Relaxed structures: amorphous Al35Hf23Y23Ti19 oxide

A learned potential made each cell by melting and quenching, and DFT then relaxed it at 0 K.

A cell of the glass, with its volume free (Al13Hf8O63Ti7Y9), relaxed in r2SCAN+rVV10:
100
Lattice="10.7061 0 0 0 10.7061 0 0 0 10.7061" pbc="T T T"
Al 2.911 0.136 0.172
O 8.385 6.521 0.254
Al 9.192 3.241 0.412
O 10.319 8.262 0.399
O 6.248 1.482 0.635
Hf 2.49 3.208 0.738
Al 10.056 6.439 0.957
O 1.933 9.608 0.993
O 1.133 6.248 1.07
O 9.813 4.626 1.307
Al 4.538 6.018 1.287
O 4.409 9.984 1.332
O 3.34 1.461 1.48
O 6.702 8.23 1.599
Al 7.46 6.652 1.724
Al 0.164 9.365 1.737
O 3.519 4.706 1.929
O 9.122 2.322 1.968
O 6.093 5.571 2.012
Ti 5.226 0.961 2.053
O 1.164 3.224 2.168
O 3.885 7.402 2.214
O 8.993 9.78 2.215
O 0.331 0.344 2.36
Ti 3.08 9.057 2.421
O 9.058 6.824 2.61
Al 9.371 0.737 2.711
Al 7.41 9.317 2.78
Al 10.129 3.709 2.901
Y 2.1 6.203 3.033
O 1.141 8.425 2.995
O 6.501 0.097 3.051
O 5.093 2.243 3.305
Y 1.838 1.426 3.377
O 3.027 10.225 3.795
Y 4.936 4.372 3.861
O 0.376 5.195 3.888
O 8.774 4.411 4.005
Ti 9.539 6.253 4.317
O 8.878 0.69 4.426
O 0.01 2.64 4.355
O 7.252 8.617 4.362
O 2.888 7.651 4.621
O 2.863 4.949 4.763
Y 6.644 1.387 5.006
O 5.116 6.325 4.991
O 10.264 7.924 5.118
Hf 1.438 8.943 5.072
O 2.587 2.494 5.225
Al 6.51 7.288 5.167
O 1.013 0.272 5.29
O 6.344 3.593 5.277
O 7.975 6.339 5.306
Hf 1.118 3.941 5.556
Ti 10.017 1.389 5.81
Hf 8.037 4.292 5.985
O 4.7 0.862 6.058
Ti 2.896 0.937 6.242
O 10.096 5.141 6.24
Hf 3.325 6.381 6.189
Y 8.611 8.985 6.286
O 8.44 2.373 6.436
O 2.86 9.751 6.648
O 7.149 10.598 6.582
O 1.573 7.613 6.734
O 6.542 7.867 6.837
O 0.383 2.483 6.989
O 9.786 0.157 7.17
O 1.886 5.054 7.163
Y 5.275 9.779 7.317
O 4.59 5.22 7.408
O 7.285 5.27 7.663
Hf 0.124 6.359 7.712
O 4.22 7.688 7.748
Al 5.792 6.489 7.849
O 2.643 1.603 7.866
O 9.665 8.032 8.105
Y 3.412 3.66 8.294
Hf 2.466 8.705 8.371
Y 7.894 0.812 8.486
O 6.124 2.235 8.598
Hf 0.387 1.221 8.81
O 0.971 9.882 8.924
O 9.746 5.434 9.104
O 6.498 9.906 9.111
O 1.449 7.108 9.159
Ti 7.958 5.552 9.429
O 6.376 6.723 9.501
Al 10.163 9.057 9.52
O 3.698 9.877 9.513
O 9.8 2.449 9.682
O 9.477 10.651 9.719
O 2.028 4.413 9.89
Ti 6.051 2.872 10.204
O 1.818 1.505 10.278
O 4.368 3.477 10.321
O 7.631 3.926 10.401
Al 2.161 6.111 10.377
O 3.858 6.594 10.486
Y 5.485 8.627 10.458

A cell of the glass, with its volume free (Al12Hf9O62Ti7Y8), relaxed in r2SCAN+rVV10:
98
Lattice="10.4528 0 0 0 10.4528 0 0 0 10.4528" pbc="T T T"
Hf 6.739 6.24 0.002
O 7.013 8.277 0.041
Ti 2.4 0.881 0.236
Al 8.566 9.208 0.195
Y 5.637 10.061 0.455
Ti 8.066 1.733 0.582
Hf 3.07 5.658 0.882
O 9.028 3.329 1.029
Al 0.399 3.69 0.963
O 3.673 9.205 1.049
O 4.969 6.309 1.132
O 9.728 8.398 1.285
O 7.697 10.292 1.448
O 10.097 5.422 1.492
O 3.343 1.827 1.644
O 2.008 7.287 1.616
O 6.476 2.043 1.808
O 1.652 0.07 1.936
O 7.416 5.739 1.91
Al 8.676 4.584 2.381
Al 2.447 8.851 2.4
O 0.821 2.818 2.498
O 2.262 4.93 2.549
Hf 10.059 10.006 2.452
O 9.119 1.389 2.608
Ti 4.889 2.322 2.653
O 4.745 4.115 2.765
O 5.32 0.073 2.892
Al 1.953 1.553 3.025
Hf 5.713 6.021 3.121
Y 0.537 6.521 3.205
Hf 7.356 0.793 3.502
O 6.027 7.965 3.514
O 0.888 8.729 3.451
O 7.921 3.4 3.585
O 9.835 4.745 3.93
O 3.378 8.621 3.91
O 8.782 9.585 3.903
O 3.253 2.236 4.079
Hf 9.876 2.654 4.136
O 0.675 0.86 4.2
O 5.873 2.085 4.32
Hf 3.001 4.393 4.327
O 4.087 6.118 4.288
Ti 5.017 9.41 4.327
O 6.881 5.594 4.718
Y 7.68 7.796 5.029
O 1.739 5.92 5.059
O 9.795 7.303 5.219
O 6.662 10.02 5.151
O 8.273 1.679 5.32
O 1.09 3.286 5.342
Hf 6.9 3.703 5.466
O 4.639 3.845 5.543
Y 0.176 9.478 5.488
O 4.078 0.145 5.613
Ti 4.495 1.929 5.699
Hf 3.149 7.349 5.676
Y 10.329 5.386 6.215
O 4.929 8.136 6.185
Al 7.362 0.494 6.547
O 1.984 8.776 6.496
O 8.542 4.16 6.686
O 8.93 9.994 6.754
O 6.084 1.816 6.854
Al 1.531 2.555 6.885
O 3.244 2.137 7.129
O 7.412 7.559 7.136
O 3.41 5.915 7.174
O 6.206 4.351 7.486
O 0.792 1.129 7.621
Y 2.963 10.357 7.64
O 1.134 3.963 7.783
Al 5.749 8.277 7.789
Al 8.294 8.842 7.89
Al 4.869 5.395 8.021
O 6.764 9.821 7.985
O 0.704 6.417 8.055
Ti 2.076 5.32 8.508
Ti 7.997 4.212 8.569
O 5.622 6.743 8.787
O 4.368 9.009 8.809
Y 5.232 2.638 8.888
O 8.928 2.635 8.976
Al 10.277 1.473 9.096
O 9.324 8.497 9.199
O 3.898 4.53 9.295
O 8.566 5.743 9.389
O 3.877 1.075 9.635
O 2.6 6.908 9.72
O 1.888 9.809 9.653
O 6.694 1.353 9.893
O 6.629 4.191 9.893
Al 3.116 8.537 9.96
Y 0.03 6.858 10.183
O 9.393 0.441 10.298
O 1.036 2.11 10.299
O 1.435 4.768 10.341

A cell of the glass, with its volume free (Al13Hf8O63Ti7Y9), relaxed in r2SCAN+rVV10:
100
Lattice="10.5119 0 0 0 10.5119 0 0 0 10.5119" pbc="T T T"
Y 2.664 4.566 0.067
O 6.939 6.271 0.062
O 3.408 0.5 0.264
Hf 5.319 9.997 0.255
O 0.6 2.719 0.501
O 4.712 8.144 0.572
Y 9.144 8.948 1.075
O 4.279 5.768 1.303
O 0.951 9.19 1.314
O 7.18 10.019 1.346
O 3.91 3.153 1.558
O 6.534 4.116 1.589
Hf 8.179 5.266 1.613
Al 8.313 1.676 1.658
Y 2.871 7.46 1.832
O 9.83 0.792 1.992
O 1.677 5.455 2.034
Ti 3.628 1.439 2.076
O 8.366 7.22 2.079
O 1.777 1.183 2.155
Al 0.191 2.427 2.182
O 9.056 3.294 2.21
O 4.871 0.007 2.302
Al 4.932 4.438 2.251
O 7.036 1.623 2.799
Ti 1.074 10.065 3.023
Al 6.606 10.431 3.034
O 5.416 7.442 3.346
O 2.5 8.97 3.494
O 0.898 3.176 3.569
O 7.94 5.431 3.65
Ti 7.154 7.364 3.695
Ti 1.611 5.03 3.798
O 7.742 9.161 3.858
O 3.686 1.827 3.966
O 5.134 4.462 3.983
O 2.892 6.495 3.959
O 10.311 9.35 4.021
Y 7.399 3.332 4.1
O 5.953 0.141 4.668
O 1.676 0.548 4.735
Al 2.009 2.33 4.666
O 0.293 5.87 4.709
Y 3.889 10.141 4.902
O 2.708 3.966 5.03
O 8.465 1.102 5.165
Hf 4.581 6.54 5.15
Al 8.928 9.697 5.241
Y 1.24 7.771 5.319
O 6.782 6.765 5.411
Al 4.424 3.465 5.474
O 6.034 2.636 5.709
O 8.847 3.702 5.768
Y 8.786 5.87 5.955
O 9.535 8.021 5.978
Ti 6.69 0.967 6.112
O 4.834 8.393 6.074
O 1.005 2.196 6.249
O 4.802 4.96 6.446
O 2.946 6.829 6.473
O 2.42 9.411 6.465
Al 1.338 0.312 6.578
Hf 9.47 2.131 6.706
O 7.677 9.705 6.675
O 10.139 10.41 6.712
O 3.565 2.403 6.866
O 5.248 0.341 7.078
Hf 6.08 8.846 7.616
Ti 1.907 3.19 7.715
O 7.825 1.657 7.825
O 1.851 4.906 7.935
O 7.697 7.525 7.918
Al 5.393 5.416 7.973
O 9.75 5.858 7.978
O 0.897 7.9 7.97
Hf 3.049 8.032 8.024
Hf 9.484 8.673 7.975
O 7.08 4.94 8.115
O 1.884 0.563 8.289
O 10.471 2.874 8.4
Hf 3.919 1.112 8.522
O 5.083 7.103 8.497
Al 0.874 6.235 8.793
O 4.275 9.522 8.822
Ti 8.244 6.189 9.112
Al 7.997 0.616 9.258
O 2.736 2.739 9.296
O 6.858 9.769 9.317
O 4.799 4.814 9.524
O 9.554 10.238 9.454
O 5.493 1.521 9.704
O 2.505 6.878 9.672
Y 6.611 3.411 9.818
O 9.363 7.595 9.836
Al 10.199 3.733 9.907
O 8.641 4.475 10.232
O 0.586 5.189 10.166
Y 1.152 0.624 10.376
Al 5.166 6.54 10.4
O 8.103 1.86 10.474

A cell of the glass, with its volume free (Al14Hf9O65Ti7Y8), relaxed in r2SCAN+rVV10:
103
Lattice="10.7822 0 0 0 10.7822 0 0 0 10.7822" pbc="T T T"
O 1.17 1.731 0.163
O 2.115 6.77 0.165
O 9.586 0.552 0.299
Y 7.822 1.955 0.387
Al 7.17 9.429 0.453
Y 0.04 8.297 0.55
O 4.893 6.202 0.655
O 3.203 4.036 0.764
O 6.087 3.673 0.945
O 8.611 8.423 0.946
O 6.409 0.305 1.016
O 1.397 10.165 1.136
Y 4.439 2.223 1.175
Ti 1.472 3.346 1.265
Ti 10.776 0.745 1.541
O 3.805 8.107 1.596
Hf 3.102 5.86 1.725
O 10.009 6.346 1.746
O 8.376 3.979 1.805
O 6.475 8.911 2.075
O 10.677 2.549 2.239
O 4.042 0.209 2.282
O 1.369 4.907 2.349
Al 8.547 7.207 2.277
O 2.538 2.295 2.439
O 7.084 6.242 2.408
O 8.26 1.568 2.534
Al 5.695 10.44 2.588
O 0.575 8.302 2.695
Ti 6.52 4.34 2.781
Hf 2.485 9.073 2.841
O 9.955 10.417 2.935
Hf 5.484 7.493 2.998
O 5.301 2.899 3.321
Ti 9.109 3.185 3.281
O 4.791 5.556 3.394
O 2.468 6.94 3.366
Al 3.037 1.031 3.482
Hf 0.467 6.308 3.589
Ti 8.387 0.34 3.893
O 9.211 7.521 3.911
O 4.333 9.021 3.855
O 1.828 10.66 3.999
O 6.578 0.048 4.07
O 9.995 4.612 4.119
Al 10.332 9.023 4.063
O 7.464 3.87 4.198
O 6.392 7.684 4.776
O 9.078 1.721 4.885
O 3.931 1.145 4.972
O 3.395 3.97 5.112
Al 4.246 5.534 5.118
O 0.675 8.081 5.121
O 8.968 9.702 5.112
Hf 5.133 2.698 5.407
O 1.116 5.466 5.494
O 3.623 6.963 5.911
Hf 8.114 7.966 5.888
Y 4.852 9.057 5.959
Al 2.023 4.078 6.195
Hf 10.025 4.804 6.195
Al 2.038 7.802 6.224
Y 2.195 0.736 6.387
O 1 2.682 6.397
O 5.326 4.825 6.435
Al 8.46 1.761 6.524
O 6.712 2.084 6.549
O 8.73 6.196 6.513
O 2.761 9.406 6.483
O 8.993 3.341 7.019
O 4.039 2.154 7.231
O 6.628 8.42 7.22
O 9.257 8.713 7.541
O 1.264 7.307 7.735
O 9.34 0.868 7.755
O 2.675 4.582 7.765
Al 4.316 5.198 7.915
O 0.138 4.769 7.998
O 5.242 10.464 7.953
Y 7.262 3.9 8.301
Al 10.586 7.98 8.384
O 1.49 0.808 8.476
Ti 4.945 1.379 8.585
Y 0.032 2.607 8.668
Al 6.426 9.362 8.653
Al 9.304 10.171 8.653
O 3.722 6.612 8.812
O 5.215 4.374 9.13
Hf 1.575 5.743 9.123
O 6.435 2.047 9.346
O 10.739 9.451 9.41
O 7.789 10.036 9.549
O 8.946 3.189 9.727
O 10.489 6.784 9.681
O 2.864 9.389 9.802
O 7.445 5.463 9.915
O 3.771 1.191 10.043
Ti 2.111 0.232 10.061
O 5.848 8.643 10.157
Hf 3.981 7.875 10.333
O 0.772 4.26 10.423
Al 5.89 5.051 10.603
Y 9.416 5.099 10.774

A cell of the glass, with its volume free (Al13Hf9O65Ti7Y9), relaxed in r2SCAN+rVV10:
103
Lattice="10.8088 0 0 0 10.8088 0 0 0 10.8088" pbc="T T T"
O 8.544 9.246 0.123
O 5.035 7.569 0.201
Al 7.234 1.259 0.261
O 5.433 1.719 0.301
O 7.449 3.066 0.307
O 0.372 7.889 0.271
Hf 9.508 3.129 0.571
Y 1.32 5.672 0.736
O 9.995 5.101 0.958
Ti 2.312 2.533 1.12
Al 5.718 3.288 1.152
Y 9.055 7.321 1.16
O 3.152 9.062 1.155
O 6.017 5.06 1.294
O 0.327 2.179 1.41
O 3.897 3.327 1.544
O 0.423 10.264 1.484
O 6.092 9.334 1.634
O 7.381 0.832 1.98
Al 4.673 8.251 2.149
Hf 1.318 8.547 2.066
O 2.723 6.858 2.153
O 9.015 3.356 2.59
O 0.051 7.029 2.628
Al 7.451 9.994 2.59
O 2.413 1.527 2.712
O 1.318 4.568 2.703
O 8.57 8.675 2.795
O 6.221 3.047 2.889
Hf 0.468 0.868 3.013
O 8.28 6.018 2.997
Al 7.84 2.154 3.128
Hf 10.054 5.088 3.101
O 5.76 7.009 3.072
Ti 6.129 5.244 3.261
O 9.316 0.874 3.521
O 3.936 8.744 3.747
Y 4.09 2.551 3.828
O 4.408 4.775 3.755
Hf 2.615 5.72 3.787
O 1.257 9.745 3.774
Al 2.885 9.912 4.442
O 7.314 10.122 4.409
Y 7.623 7.626 4.488
O 3.684 0.585 4.817
O 0.733 1.743 4.897
O 7.671 2.147 4.911
O 9.943 4.36 4.984
O 6.938 5.089 5.02
O 1.154 6.505 4.986
Ti 8.531 0.404 5.213
O 2.075 4.11 5.232
Al 0.438 3.336 5.63
O 3.57 6.359 5.73
O 10.189 10.402 5.839
Y 0.356 8.379 5.872
Hf 8.165 3.84 5.977
O 6.123 8.259 5.995
O 2.485 9.227 6.036
O 4.585 2.549 6.059
O 9.043 7.659 6.225
Hf 4.167 8.163 6.379
Ti 2.055 5.492 6.544
Al 0.288 0.912 6.587
Ti 3.837 0.984 6.646
O 9.806 2.309 6.585
O 7.735 0.141 6.912
O 2.028 1.263 7.034
Al 6.55 9.675 7.031
O 4.867 10.242 7.036
O 0.673 4.205 7.309
O 8.714 5.288 7.493
O 1.377 7.031 7.476
O 7.236 3.081 7.593
Y 5.182 3.582 7.876
O 3.209 4.816 7.891
Hf 8.692 7.29 8.166
O 4.187 7.673 8.308
O 10.78 0.772 8.446
Y 8.598 1.551 8.443
Al 10.135 4.721 8.361
O 7.147 8.628 8.352
O 4.16 1.804 8.526
O 10.197 8.661 8.483
Y 1.53 2.433 8.885
Al 3.776 6.087 8.957
Ti 0.849 7.672 9.131
O 10.34 6.226 9.239
O 10.007 3.332 9.376
O 1.869 9.254 9.435
O 5.218 5.222 9.467
O 6.981 0.221 9.656
O 4.643 10.009 9.906
O 2.513 6.747 9.984
Al 4.307 0.93 10.054
O 7.53 6.91 10.239
Ti 3.439 8.668 10.186
Hf 6.656 9.111 10.319
Y 10.43 10.249 10.29
O 2.625 1.289 10.585
O 1.765 3.806 10.581
O 9.084 1.202 10.664
Al 6.038 6.113 10.727

A cell of the glass, with its volume free (Al13Hf8O63Ti7Y9), relaxed in r2SCAN+rVV10:
100
Lattice="10.6841 0 0 0 10.6841 0 0 0 10.6841" pbc="T T T"
O 1.502 6.258 0.023
Ti 3.865 10.016 0.013
O 6.432 3.613 0.619
O 4.766 1.097 0.73
O 0.302 9.496 0.716
O 5.369 9.324 0.859
O 8.685 2.724 1.046
O 7.989 10.643 1.044
Al 1.85 4.821 1.168
Al 7.694 6.484 1.212
O 9.598 7.094 1.171
Hf 1.316 0.6 1.36
O 0.021 4.581 1.355
O 3.602 4.777 1.365
O 5.896 6.401 1.38
Y 1.917 8.052 1.738
O 2.83 10.09 1.88
Ti 10.355 2.829 2.029
O 7.547 8.121 1.952
Hf 9.281 9.219 1.96
Hf 5.984 0.314 2.051
Al 5.727 8.066 2.071
O 1.495 2.45 2.15
Ti 7.345 3.583 2.283
O 10.21 0.727 2.395
O 8.196 5.202 2.361
Al 4.666 5.6 2.446
O 1.698 6.036 2.63
O 4.112 7.506 2.74
O 7.213 1.77 3.04
O 5.754 4.193 3.082
O 0.139 8.407 3.218
Y 10.151 6.032 3.341
O 5.69 9.356 3.444
O 4.837 1.211 3.591
O 9.562 3.241 3.584
O 8.716 9.694 3.883
O 3.986 5.369 4.247
Y 9.158 1.098 4.341
Al 2.447 6.226 4.256
O 6.515 6.612 4.288
Al 4.174 8.697 4.347
Ti 6.223 2.046 4.758
O 2.611 7.894 4.768
Al 3.661 1.154 4.923
Ti 5.822 5.15 4.856
Al 10.228 9.025 4.873
O 1.001 5.589 4.964
O 9.228 7.333 4.979
O 0.293 0.077 5.134
O 7.156 3.671 5.153
Y 7.177 8.555 5.243
O 3.369 10.143 5.199
O 7.203 0.839 5.611
O 2.323 2.037 5.582
O 4.797 2.232 5.869
O 5.077 8.336 5.892
O 0.238 3.248 6.168
Al 2.18 9.059 6.197
O 0.528 8.397 6.322
Ti 0.814 1.445 6.421
Al 0.821 4.856 6.499
O 8.906 9.373 6.511
O 9.397 1.471 6.705
Y 8.789 3.605 6.657
O 5.39 5.278 6.65
O 9.927 5.428 7.046
Hf 9.535 7.374 7.036
Y 3.821 3.722 7.225
O 7.56 7.052 7.266
O 1.795 10.559 7.387
O 2.17 5.142 7.547
O 2.958 8.245 7.598
O 6.463 9.827 7.604
Hf 8.169 0.155 7.668
Ti 4.871 8.901 7.681
O 1.325 2.076 8.229
O 7.29 4.078 8.176
Hf 6.337 5.889 8.35
Al 2.796 0.916 8.543
O 3.948 2.221 8.679
O 5.192 7.517 8.822
O 4.132 10.293 8.847
O 10.424 7.431 8.934
O 4.623 4.904 9.113
Y 3.076 6.568 9.06
Y 0.811 9.382 9.175
O 9.437 10.281 9.187
O 7.979 1.671 9.273
O 9.985 4.031 9.449
Al 0.687 2.878 9.633
Hf 7.977 3.572 9.981
O 2.222 0.45 10.191
O 7.97 5.774 10.2
Hf 10.223 5.978 10.305
O 2.014 3.641 10.445
O 2.8 8.501 10.39
Al 8.982 0.807 10.504
Y 4.257 3.191 10.626
O 10.614 1.633 10.679
